Relaxed surfaces of TlNb3O8 (Cmcm)

Miller indices refer to the conventional cell with roughly a = 3.8 Å, b = 22.1 Å, c = 8.9 Å. A slab's termination, or an adsorbate's site, needn't be the most stable one. Unless it was free, the lattice is the bulk crystal's, which may come from another functional.

A (010) slab (6 Nb, 16 O and 2 Tl atoms), relaxed in r2SCAN:
24
Lattice="3.7962 0 0 0 8.9594 0 0 0 25.0451" pbc="T T F"
Tl 0 2.24 7.61
O 1.898 0.627 8.666
O 1.898 3.853 8.666
O 1.898 6.72 9.077
Nb 1.898 5.022 9.991
Nb 1.898 8.417 9.991
O 0 5.298 10.548
O 0 8.141 10.548
O 1.898 0.837 11.539
O 1.898 3.642 11.539
O 1.898 6.72 11.775
Nb 0 6.72 12.365
Nb 1.898 2.24 12.68
O 0 2.24 13.27
O 0 5.317 13.507
O 0 8.122 13.507
O 1.898 0.818 14.497
O 1.898 3.661 14.497
Nb 0 0.542 15.054
Nb 0 3.937 15.054
O 0 2.24 15.968
O 0 5.107 16.379
O 0 8.332 16.379
Tl 1.898 6.72 17.435

A (021) slab (12 Nb, 32 O and 4 Tl atoms), relaxed in r2SCAN:
48
Lattice="3.7962 0 0 -1.8981 14.1661 0 0 0 28.6028" pbc="T T F"
O 0 8.404 7.189
O 0 12.948 8.022
Tl 0 1.19 8.838
O 0 6.082 8.927
Nb 0 8.434 8.884
O 1.898 3.84 9.129
O 0 10.273 9.307
Nb 1.898 5.562 9.384
O 1.898 7.903 9.385
Nb 0 12.218 9.585
O 1.898 12.112 10.217
O 0 14.159 10.435
O 1.898 5.786 11.215
O 0 7.847 11.357
Nb 1.898 7.76 11.896
O 1.898 9.752 11.993
O 0 11.978 12.074
Nb 1.898 0.273 12.328
O 1.898 2.029 12.408
Nb 1.898 11.543 12.424
O 1.898 13.81 12.463
Tl 0 3.995 12.936
O 1.898 7.343 13.595
O 1.898 11.459 14.221
O 0 14.04 14.382
O 1.898 3.99 15.008
Tl 0 7.338 15.667
O 0 11.689 16.14
O 1.898 9.304 16.195
Nb 0 13.956 16.179
Nb 1.898 11.06 16.275
O 1.898 13.521 16.529
O 1.898 1.58 16.61
Nb 1.898 3.573 16.707
O 0 3.486 17.246
O 1.898 5.547 17.388
O 1.898 11.34 18.168
O 0 13.387 18.386
Nb 1.898 13.281 19.018
O 1.898 3.43 19.218
Nb 1.898 5.771 19.218
O 0 1.06 19.296
O 1.898 7.493 19.474
Nb 0 2.899 19.718
O 0 5.251 19.675
Tl 0 10.142 19.764
O 1.898 12.551 20.581
O 0 2.929 21.414

A (132) slab (24 Nb, 64 O and 8 Tl atoms), relaxed in r2SCAN with the first 34 atoms held:
96
Lattice="11.7438 0 0 3.6815 11.8017 0 0 0 25.2907" pbc="T T F"
Nb 4.507 5.013 10.727
Nb 9.072 7.92 10.686
O 5.348 3.487 10.889
O 10.14 6.519 11.105
Nb 11.606 10.237 11.238
Nb 11.182 4.763 11.36
O 12.649 8.481 11.493
O 5.697 11.513 11.709
Nb 13.716 7.08 11.912
Nb 6.537 9.987 11.871
O 12.489 3.478 12.043
O 3.051 5.061 12.095
O 5.55 6.119 12.115
O 7.845 7.925 12.246
O 10.15 9.266 12.202
O 12.447 11.239 12.401
Tl 11.262 0.737 12.515
Tl 5.39 1.395 12.776
O 7.887 2.695 12.89
O 12.489 6.009 13.045
O 10.184 4.668 13.088
O 3.04 7.815 13.176
O 5.539 8.873 13.196
O 7.845 10.455 13.248
Nb 2.053 3.947 13.42
Nb 6.617 6.854 13.379
O 2.893 2.421 13.582
O 7.685 5.452 13.798
Nb 9.152 9.171 13.931
Nb 8.728 3.697 14.053
O 10.194 7.415 14.186
O 14.986 10.447 14.402
Nb 11.262 6.014 14.604
Nb 4.083 8.921 14.563
O 11.521 0.458 6.842
O 7.128 5.715 6.763
O 12.827 10.336 6.975
Tl 10.865 3.05 7.347
O 12.902 4.869 7.518
O 9.995 10.332 7.662
O 5.682 8.262 7.76
O 3.174 7.194 7.935
Nb 14.166 11.399 7.965
Nb 6.74 6.724 8.1
O 12.192 7.618 8.116
Nb 11.677 9.354 8.102
Nb 13.599 6.011 8.641
O 4.404 0.557 8.799
O 9.857 0.987 8.923
O 3.552 10.045 8.871
Tl 2.437 2.152 9.139
Nb 4.297 8.377 9.128
O 8.275 7.211 9.155
Nb 9.072 10.969 9.222
O 5.571 5.976 9.347
O 3.172 4.674 9.366
O 12.588 10.243 9.526
O 10.344 9.006 9.728
Tl 8.002 2.445 10.014
O 10.332 3.78 10.186
O 12.6 5.802 10.398
O 3.233 7.202 10.436
O 7.956 9.878 10.381
O 5.487 8.854 10.496
O 10.339 11.63 10.47
O 9.995 2.304 14.82
O 3.103 5.08 14.795
O 12.378 4.056 14.909
O 5.357 6.732 14.855
O 7.734 8.132 14.892
O 10.002 10.154 15.104
Tl 12.332 11.489 15.277
O 9.99 4.928 15.563
O 7.746 3.69 15.765
O 3.02 7.958 15.944
O 5.418 9.26 15.925
Nb 11.262 2.965 16.069
O 12.059 6.723 16.135
Nb 4.293 5.557 16.163
Tl 6.153 11.782 16.152
O 6.796 1.146 16.367
O 5.038 3.889 16.42
O 0.504 1.575 16.492
Nb 6.735 7.922 16.65
Nb 8.657 4.58 17.188
O 8.142 6.316 17.175
Nb 13.594 7.209 17.191
Nb 6.167 2.535 17.325
O 5.416 6.74 17.355
O 2.908 5.672 17.531
O 10.339 3.602 17.629
O 7.432 9.064 17.773
Tl 9.469 10.884 17.944
O 7.507 3.597 18.316
O 5.131 1.674 18.449
O 13.206 8.219 18.528

A (131) slab (24 Nb, 64 O and 8 Tl atoms), relaxed in r2SCAN with the first 36 atoms held:
96
Lattice="9.7305 0 0 2.2216 12.1613 0 0 0 26.9397" pbc="T T F"
Tl 2.803 0.696 11.257
O 9.71 4.061 11.539
Nb 6.09 3.339 11.779
Nb 8.409 5.932 11.822
O 7.12 7.204 11.824
O 4.284 9.961 11.81
O 7.668 2.2 11.976
O 4.832 4.957 11.961
Nb 3.543 6.229 11.964
Nb 5.862 8.822 12.007
O 2.242 8.1 12.247
Tl 9.149 11.465 12.529
O 0.53 1.351 12.787
O 9.697 6.733 12.81
Nb 9.246 2.763 12.986
O 6.876 9.863 12.981
O 7.668 4.656 13.149
O 4.845 7.625 13.242
O 5.626 3.03 13.698
O 2.803 5.998 13.79
O 3.595 0.791 13.959
Nb 10.956 7.892 13.954
O 0.774 3.921 14.13
O 9.941 9.304 14.153
Tl 3.543 11.35 14.411
O 8.229 2.554 14.693
Nb 4.609 1.832 14.933
Nb 6.928 4.425 14.976
O 5.639 5.697 14.978
O 2.803 8.454 14.964
O 6.187 0.693 15.13
O 3.351 3.45 15.115
Nb 2.062 4.722 15.118
Nb 4.381 7.315 15.161
O 10.491 6.593 15.401
Tl 7.668 9.958 15.683
O 3.532 10.653 6.273
O 4.211 7.945 7.402
O 8.837 6.084 7.495
Nb 4.381 9.859 7.528
O 6.267 10.328 7.512
O 6.715 3.849 7.585
Tl 4.431 2.606 8.094
O 8.969 8.75 8.215
O 1.5 5.611 8.493
Nb 7.718 4.886 8.552
O 4.171 5.062 8.585
Nb 10.061 7.111 8.611
O 6.529 6.577 8.727
Nb 4.725 6.705 8.78
Nb 7.637 9.937 8.792
O 9.235 3.713 8.896
O 3.572 10.252 9.18
O 8.421 11.433 9.323
Tl 8.376 0.701 9.502
O 1.676 8.246 9.462
O 2.092 2.789 9.702
Nb 1.088 4.22 9.84
O 9.206 6.351 10.069
O 6.611 9.29 10.207
O 7.131 4.558 10.531
O 4.287 7.456 10.549
Nb 2.65 9.411 10.746
O 5.095 2.293 10.785
O 2.23 5.419 11.05
O 11.251 10.707 11.122
O 11.172 12.109 15.817
O 8.241 5.235 15.89
Nb 7.821 1.243 16.194
O 5.376 8.361 16.154
O 6.184 3.199 16.39
O 3.34 6.096 16.409
O 3.86 1.364 16.733
O 1.265 4.303 16.87
Nb 9.383 6.434 17.1
O 8.379 7.865 17.237
Tl 2.095 9.953 17.438
O 8.795 2.408 17.478
O 4.272 11.382 17.617
O 6.899 0.402 17.76
O 10.966 6.941 18.044
Nb 2.834 0.717 18.148
Nb 5.746 3.95 18.16
O 3.942 4.077 18.213
Nb 10.14 3.544 18.329
O 8.971 5.043 18.446
O 6.3 5.593 18.355
Nb 2.753 5.768 18.388
O 1.502 1.904 18.725
Tl 6.04 8.049 18.845
O 4.204 0.327 19.427
Nb 6.09 0.795 19.412
O 1.634 4.57 19.445
O 3.756 6.805 19.354
O 6.26 2.709 19.538
O 6.939 0.001 20.667

A (110) slab (18 Nb, 48 O and 6 Tl atoms), relaxed in r2SCAN with the first 24 atoms held:
72
Lattice="8.9594 0 0 0 11.136 0 0 0 25.4552" pbc="T T F"
O 0.576 1.581 11.131
O 3.904 1.581 11.131
O 6.72 1.992 11.202
Nb 5.006 2.921 11.362
Nb 8.433 2.921 11.362
O 0.84 4.437 11.625
O 3.64 4.437 11.625
O 6.72 4.674 11.666
Nb 2.24 5.568 11.82
O 0.826 7.352 12.129
O 3.654 7.352 12.129
Tl 6.72 10.464 12.667
Tl 2.24 0.025 12.788
O 5.306 3.137 13.326
O 8.133 3.137 13.326
Nb 6.72 4.92 13.635
O 2.24 5.815 13.789
O 5.32 6.052 13.83
O 8.119 6.052 13.83
Nb 0.526 7.568 14.093
Nb 3.954 7.568 14.093
O 2.24 8.497 14.253
O 5.055 8.908 14.324
O 8.384 8.908 14.324
O 6.72 3.427 6.815
O 0.791 5.374 7.418
O 3.689 5.374 7.418
O 0.385 2.527 7.486
O 4.095 2.527 7.486
Nb 5.043 3.985 7.679
Nb 8.396 3.985 7.679
O 6.72 5.535 8.088
Nb 2.24 6.512 8.125
O 0.929 7.95 8.426
O 3.551 7.95 8.426
Tl 2.24 1.055 8.655
Tl 6.72 11.133 9.126
O 5.296 3.866 9.579
O 8.143 3.866 9.579
Nb 6.72 5.699 9.929
O 2.24 6.207 9.937
O 5.287 6.786 10.198
O 8.152 6.786 10.198
Nb 0.505 8.279 10.286
Nb 3.975 8.279 10.286
O 5.069 9.66 10.441
O 8.371 9.66 10.441
O 2.24 9.104 10.579
O 6.72 1.385 14.876
O 0.589 0.829 15.014
O 3.891 0.829 15.014
Nb 4.985 2.21 15.169
Nb 8.455 2.21 15.169
O 0.808 3.702 15.257
O 3.672 3.702 15.257
O 6.72 4.282 15.518
Nb 2.24 4.79 15.526
O 0.817 6.623 15.877
O 3.663 6.623 15.877
Tl 2.24 10.492 16.329
Tl 6.72 9.434 16.8
O 5.408 2.539 17.029
O 8.031 2.539 17.029
Nb 6.72 3.977 17.33
O 2.24 4.954 17.367
Nb 0.563 6.504 17.777
Nb 3.917 6.504 17.777
O 5.27 5.115 18.037
O 8.169 5.115 18.037
O 4.865 7.962 17.969
O 8.574 7.962 17.969
O 2.24 7.062 18.64

A (130) slab (24 Nb, 64 O and 8 Tl atoms), relaxed in r2SCAN with the first 38 atoms held:
96
Lattice="8.9594 0 0 0 12.3626 0 0 0 28.3926" pbc="T T F"
O 6.72 1.794 11.758
O 2.24 6.404 12.012
O 5.32 6.617 12.122
O 8.119 6.617 12.122
Nb 5.006 2.631 12.192
Nb 8.433 2.631 12.192
Tl 6.72 11.174 12.348
Tl 2.24 11.802 12.675
Nb 0.526 7.983 12.831
Nb 3.954 7.983 12.831
O 0.84 3.996 12.901
O 3.64 3.996 12.901
O 6.72 4.21 13.011
O 2.24 8.82 13.265
Nb 2.24 5.016 13.43
O 5.055 9.19 13.457
O 8.384 9.19 13.457
O 5.306 2.243 14.129
O 8.133 2.243 14.129
O 0.826 6.623 14.264
O 3.654 6.623 14.264
O 0.576 12.038 14.935
O 3.904 12.038 14.935
Nb 6.72 3.849 14.963
O 6.72 0.045 15.127
O 2.24 4.655 15.381
O 5.32 4.869 15.492
O 8.119 4.869 15.492
Nb 5.006 0.882 15.562
Nb 8.433 0.882 15.562
Tl 6.72 9.425 15.718
Tl 2.24 10.054 16.044
Nb 0.526 6.235 16.201
Nb 3.954 6.235 16.201
O 0.84 2.248 16.27
O 3.64 2.248 16.27
O 6.72 2.461 16.381
O 2.24 7.071 16.635
O 5.398 5.781 7.48
O 8.041 5.781 7.48
Nb 6.72 7.024 8.077
O 0.554 3.063 8.224
O 3.926 3.063 8.224
O 5.251 8.454 8.223
O 8.188 8.454 8.223
O 6.72 3.543 8.469
O 2.24 7.929 8.678
Nb 4.985 4.33 8.775
Nb 8.454 4.33 8.775
O 2.24 10.362 8.842
Tl 2.24 1.256 9.104
Tl 6.72 0.292 9.206
Nb 0.548 9.393 9.237
Nb 3.931 9.393 9.237
O 0.809 5.624 9.58
O 3.67 5.624 9.58
O 6.72 6.229 9.736
O 4.867 10.789 9.809
O 8.572 10.789 9.809
Nb 2.24 6.642 10.008
O 5.342 3.992 10.775
O 8.097 3.992 10.775
O 0.784 8.389 10.869
O 3.695 8.389 10.869
O 0.562 1.397 11.587
O 3.918 1.397 11.587
Nb 6.72 5.576 11.615
Nb 2.24 3.29 16.777
O 5.041 7.468 16.805
O 8.398 7.468 16.805
O 5.264 0.477 17.524
O 8.175 0.477 17.524
O 0.862 4.873 17.618
O 3.618 4.873 17.618
Nb 6.72 2.224 18.385
O 0.388 10.439 18.583
O 4.092 10.439 18.583
O 2.24 2.636 18.656
O 5.289 3.242 18.812
O 8.15 3.242 18.812
Tl 2.24 8.574 19.186
Nb 5.028 11.835 19.156
Nb 8.411 11.835 19.156
Tl 6.72 7.609 19.289
Nb 0.505 4.535 19.618
Nb 3.975 4.535 19.618
O 6.72 10.866 19.55
O 6.72 0.937 19.715
O 2.24 5.322 19.923
O 0.771 0.411 20.169
O 3.708 0.411 20.169
O 5.034 5.802 20.168
O 8.406 5.802 20.168
Nb 2.24 1.841 20.316
O 0.918 3.084 20.913
O 3.562 3.084 20.913

A (100) slab (36 Nb, 96 O and 12 Tl atoms), relaxed in r2SCAN with the first 48 atoms held:
144
Lattice="8.9594 0 0 0 21.946 0 0 0 24.2706" pbc="T T F"
O 0.576 1.604 11.186
O 3.904 1.604 11.186
O 6.72 2.021 11.186
Nb 5.006 2.964 11.186
Nb 8.433 2.964 11.186
O 0.84 4.503 11.186
O 3.64 4.503 11.186
O 6.72 4.743 11.186
Nb 2.24 5.651 11.186
O 0.826 7.461 11.186
O 3.654 7.461 11.186
Tl 6.72 10.619 11.186
Tl 2.24 11.327 11.186
O 5.306 14.485 11.186
O 8.133 14.485 11.186
Nb 6.72 16.295 11.186
O 2.24 17.203 11.186
O 5.32 17.443 11.186
O 8.119 17.443 11.186
Nb 0.526 18.982 11.186
Nb 3.954 18.982 11.186
O 2.24 19.925 11.186
O 5.055 20.342 11.186
O 8.384 20.342 11.186
Tl 2.24 0.354 13.084
O 5.306 3.512 13.084
O 8.133 3.512 13.084
Nb 6.72 5.322 13.084
O 2.24 6.23 13.084
O 5.32 6.47 13.084
O 8.119 6.47 13.084
Nb 0.526 8.009 13.084
Nb 3.954 8.009 13.084
O 2.24 8.952 13.084
O 5.055 9.369 13.084
O 8.384 9.369 13.084
O 0.576 12.577 13.084
O 3.904 12.577 13.084
O 6.72 12.994 13.084
Nb 5.006 13.937 13.084
Nb 8.433 13.937 13.084
O 0.84 15.476 13.084
O 3.64 15.476 13.084
O 6.72 15.716 13.084
Nb 2.24 16.624 13.084
O 0.826 18.434 13.084
O 3.654 18.434 13.084
Tl 6.72 21.592 13.084
O 6.72 2.679 6.631
O 2.24 19.267 6.631
O 0.794 4.724 6.877
O 3.686 4.724 6.877
O 5.274 17.222 6.877
O 8.166 17.222 6.877
O 0.387 1.92 7.382
O 4.093 1.92 7.382
Nb 5.04 3.389 7.37
Nb 8.399 3.389 7.37
Nb 2.24 5.95 7.384
O 0.929 7.428 7.438
O 3.551 7.428 7.438
O 5.408 14.518 7.438
O 8.031 14.518 7.438
Nb 6.72 15.996 7.384
Nb 0.56 18.557 7.37
Nb 3.919 18.557 7.37
O 4.867 20.026 7.382
O 8.572 20.026 7.382
O 6.72 4.989 7.501
O 2.24 16.957 7.501
Tl 6.72 10.732 7.668
Tl 2.24 11.214 7.668
Tl 2.24 0.464 8.542
Tl 6.72 21.482 8.542
O 5.048 9.45 9.113
O 8.391 9.45 9.113
O 0.569 12.496 9.113
O 3.911 12.496 9.113
O 2.24 5.981 9.223
Nb 0.501 8.043 9.22
Nb 3.979 8.043 9.22
Nb 4.98 13.903 9.22
Nb 8.459 13.903 9.22
O 6.72 15.965 9.223
O 5.292 3.601 9.253
O 8.148 3.601 9.253
Nb 6.72 5.442 9.294
O 2.24 8.954 9.331
O 6.72 12.992 9.331
Nb 2.24 16.504 9.294
O 0.812 18.345 9.253
O 3.668 18.345 9.253
O 5.293 6.573 9.374
O 8.146 6.573 9.374
O 0.813 15.374 9.374
O 3.666 15.374 9.374
O 6.72 2.019 14.939
O 0.813 4.401 14.896
O 3.666 4.401 14.896
O 5.293 17.546 14.896
O 8.146 17.546 14.896
O 2.24 19.927 14.939
O 6.72 4.992 15.047
Nb 2.24 5.531 14.977
O 0.812 7.372 15.017
O 3.668 7.372 15.017
O 5.292 14.574 15.017
O 8.148 14.574 15.017
Nb 6.72 16.415 14.977
O 2.24 16.954 15.047
Nb 4.98 2.93 15.05
Nb 8.459 2.93 15.05
Nb 0.501 19.016 15.05
Nb 3.979 19.016 15.05
O 0.569 1.523 15.157
O 3.911 1.523 15.157
O 5.048 20.423 15.157
O 8.391 20.423 15.157
Tl 6.72 10.509 15.729
Tl 2.24 11.437 15.729
Tl 2.24 0.241 16.602
Tl 6.72 21.705 16.602
O 5.408 3.545 16.832
O 8.031 3.545 16.832
O 2.24 5.984 16.77
O 6.72 15.962 16.77
O 0.929 18.401 16.832
O 3.551 18.401 16.832
Nb 6.72 5.023 16.886
Nb 0.56 7.584 16.901
Nb 3.919 7.584 16.901
O 4.867 9.053 16.888
O 8.572 9.053 16.888
O 0.387 12.893 16.888
O 4.093 12.893 16.888
Nb 5.04 14.362 16.901
Nb 8.399 14.362 16.901
Nb 2.24 16.923 16.886
O 5.274 6.249 17.393
O 8.166 6.249 17.393
O 0.794 15.697 17.393
O 3.686 15.697 17.393
O 2.24 8.294 17.64
O 6.72 13.652 17.64

A (111) slab (18 Nb, 48 O and 6 Tl atoms), relaxed in r2SCAN with the first 28 atoms held:
72
Lattice="9.7305 0 0 0.7405 11.1113 0 0 0 26.0839" pbc="T T F"
Nb 9.474 7.602 11.053
O 6.187 4.272 11.199
O 1.322 5.74 11.433
Nb 7.765 2.409 11.579
O 8.779 0.999 11.79
O 1.322 8.428 11.861
Tl 6.187 10.074 12.123
O 4.145 2.868 12.187
O 9.023 3.845 12.348
Nb 2.9 7.392 12.373
O 4.158 5.789 12.657
O 9.01 6.768 12.808
Nb 5.447 4.568 13.016
O 3.914 8.667 13.011
O 2.114 0.795 13.073
Nb 0.581 4.894 13.068
O 6.748 2.694 13.276
O 1.87 3.673 13.426
Nb 3.128 2.07 13.711
O 6.735 5.617 13.736
O 1.883 6.594 13.897
Tl 10.312 10.499 13.961
O 4.706 1.034 14.223
O 6.979 8.463 14.294
Nb 7.993 7.052 14.504
O 4.706 3.722 14.651
O 9.571 5.19 14.885
Nb 6.284 1.86 15.031
O 0.542 7.473 6.341
O 3.292 7.559 7.628
Nb 1.411 7.084 7.763
O 1.257 5.214 8.204
O 5.81 3.456 8.797
O 5.963 6.196 8.751
Tl 7.555 10.516 8.938
Nb 4.652 7.522 8.974
O 5.483 9.077 9.121
O 0.577 7.856 9.256
O 3.723 1.383 9.479
Nb 7.082 4.786 9.61
O 8.214 3.288 9.843
O 3.542 4.337 9.906
Nb 1.743 4.494 9.918
Nb 4.715 2.651 10.145
O 1.19 2.871 10.196
O 8.378 6.06 10.168
Tl 1.443 0.317 10.448
O 3.62 7.288 10.502
O 6.227 1.541 10.776
O 8.329 8.94 11.012
O 7.43 0.522 15.072
O 9.532 7.921 15.308
O 2.408 2.174 15.582
Tl 4.585 9.145 15.636
O 7.38 3.402 15.916
O 4.838 6.591 15.888
Nb 1.313 6.811 15.939
Nb 4.285 4.968 16.165
O 2.486 5.125 16.177
O 7.544 6.174 16.24
Nb 8.676 4.676 16.474
O 2.304 8.079 16.605
O 5.451 1.606 16.828
O 0.545 0.385 16.963
Nb 1.376 1.94 17.11
Tl 8.944 10.057 17.146
O 9.795 3.266 17.333
O 9.948 6.006 17.287
O 4.771 4.248 17.88
Nb 4.617 2.378 18.321
O 2.736 1.903 18.456
O 5.486 1.989 19.743
